Relaxed surfaces of Ca4Zn2As2Te3 (P-3m1)

Miller indices refer to the conventional cell with roughly a = 4.3 Å, c = 18.4 Å. A slab's termination, or an adsorbate's site, needn't be the most stable one. Unless it was free, the lattice is the bulk crystal's, which may come from another functional.

A (10-13) slab (8 As, 16 Ca, 12 Te and 8 Zn atoms), relaxed in r2SCAN:
44
Lattice="4.33 0 0 2.165 21.4093 0 0 0 26.6146" pbc="T T F"
Te 4.33 8.465 8.069
Te 4.33 3.895 8.19
Ca 2.165 6.193 8.309
Zn 2.165 14.024 8.331
Ca 2.165 10.683 8.426
As 4.33 12.789 8.353
Te 2.165 20.722 8.506
Ca 2.165 1.621 8.566
Ca 4.33 18.46 8.946
As 2.165 16.305 9.08
Zn 4.33 15.1 9.854
Zn 4.33 12.144 10.797
Ca 4.33 8.686 11.318
Ca 4.33 4.118 11.409
Te 2.165 6.399 11.386
As 2.165 10.839 11.39
Te 2.165 1.857 11.668
Ca 2.165 20.991 11.73
Te 4.33 18.74 12.021
Ca 2.165 16.434 12.102
As 4.33 14.279 12.25
Zn 2.165 13.007 12.806
Zn 2.165 10.108 13.809
As 4.33 8.835 14.364
Ca 2.165 6.681 14.512
Te 4.33 4.374 14.593
Ca 2.165 2.124 14.884
Te 2.165 21.257 14.946
As 2.165 12.275 15.225
Te 2.165 16.716 15.229
Ca 4.33 18.997 15.206
Ca 4.33 14.428 15.296
Zn 4.33 10.97 15.818
Zn 4.33 8.014 16.76
As 2.165 6.809 17.534
Ca 4.33 4.654 17.668
Ca 4.33 0.084 18.049
Te 2.165 2.393 18.108
Ca 2.165 12.432 18.189
Zn 2.165 9.09 18.283
As 4.33 10.326 18.262
Ca 2.165 16.921 18.305
Te 4.33 19.219 18.425
Te 4.33 14.649 18.545

A (10-14) slab (8 As, 16 Ca, 12 Te and 8 Zn atoms), relaxed in r2SCAN:
44
Lattice="4.33 0 0 0 23.5964 0 0 0 25.4774" pbc="T T F"
As 2.165 0.433 7.797
Te 2.165 4.946 7.786
Ca 0 2.613 7.909
Ca 0 7.196 8.125
Te 2.165 9.524 8.054
Zn 0 23.057 8.422
Ca 0 11.756 8.458
Te 2.165 14.06 8.504
Ca 0 16.198 9.107
As 2.165 18.316 9.343
Zn 0 19.518 9.497
As 0 21.672 10.615
Ca 2.165 0.323 10.774
Te 0 2.557 11.044
Ca 2.165 4.804 11.003
Te 0 7.056 11.237
Zn 2.165 20.407 11.166
Ca 2.165 9.308 11.271
Te 0 11.597 11.551
Ca 2.165 13.845 11.736
Zn 2.165 17.35 11.675
As 0 15.994 12.071
As 2.165 19.28 13.407
Ca 0 21.429 13.741
Zn 0 17.924 13.803
Te 2.165 0.081 13.926
Ca 0 2.369 14.206
Te 2.165 4.622 14.241
Zn 0 14.867 14.312
Te 2.165 9.121 14.433
Ca 0 6.874 14.474
Ca 0 11.355 14.703
As 2.165 13.602 14.862
Zn 2.165 15.756 15.98
As 0 16.958 16.134
Ca 2.165 19.076 16.37
Te 0 21.214 16.974
Ca 2.165 23.518 17.019
Zn 2.165 12.217 17.056
Te 0 2.154 17.423
Ca 2.165 4.482 17.352
Ca 2.165 9.065 17.569
Te 0 6.732 17.691
As 0 11.245 17.681

A (10-12) slab (12 As, 24 Ca, 18 Te and 12 Zn atoms), relaxed in r2SCAN with the first 24 atoms held:
66
Lattice="8.66 0 0 0 19.699 0 0 0 25.4225" pbc="T T F"
Te 2.165 6.994 10.977
Te 6.495 6.994 10.977
Ca 0 4.762 11.41
Ca 4.33 4.762 11.41
Te 2.165 2.53 11.843
Te 6.495 2.53 11.843
Zn 2.165 15.523 11.786
Zn 6.495 15.523 11.786
Ca 0 0.296 12.275
Ca 4.33 0.296 12.275
As 0 14.374 12.664
As 4.33 14.374 12.664
As 2.165 17.885 12.758
As 6.495 17.885 12.758
Ca 2.165 12.265 13.148
Ca 6.495 12.265 13.148
Te 0 10.031 13.58
Te 4.33 10.031 13.58
Zn 0 16.736 13.637
Zn 4.33 16.736 13.637
Ca 2.165 7.799 14.012
Ca 6.495 7.799 14.012
Te 0 5.566 14.445
Te 4.33 5.566 14.445
Te 0.007 8.149 7.202
Ca 1.945 6.029 8.009
Ca 6.715 6.041 8.007
Te 8.653 3.74 8.24
Te 4.336 4.032 8.163
Ca 2.21 1.697 8.904
Ca 6.448 1.682 8.876
Zn 4.332 16.922 9.036
Zn 8.658 16.933 9.034
As 2.163 15.718 9.269
As 6.497 15.713 9.268
As 4.331 19.316 9.315
As 8.657 19.325 9.306
Ca 0.001 13.657 9.799
Ca 4.33 13.672 9.797
Te 2.182 11.471 9.976
Te 6.479 11.473 9.972
Ca -0.001 9.24 10.122
Zn 2.153 18.264 10.28
Zn 6.505 18.26 10.281
Ca 4.333 9.37 10.605
Ca 6.492 3.19 14.817
Zn 0.012 13.995 15.143
Zn 4.32 13.999 15.142
Ca 2.166 3.32 15.301
Te 8.643 1.089 15.446
Te 4.346 1.088 15.45
Ca 2.164 18.603 15.623
Ca 6.495 18.588 15.626
As 2.168 12.935 16.116
As 6.494 12.943 16.108
As 0.002 16.542 16.153
As 4.328 16.547 16.154
Zn 2.167 15.326 16.388
Zn 6.493 15.338 16.387
Ca 4.377 10.879 16.546
Ca 8.615 10.864 16.519
Te 2.173 8.82 17.183
Te 6.489 8.528 17.259
Ca 0.22 6.532 17.414
Ca 4.11 6.52 17.415
Te 2.158 4.412 18.22
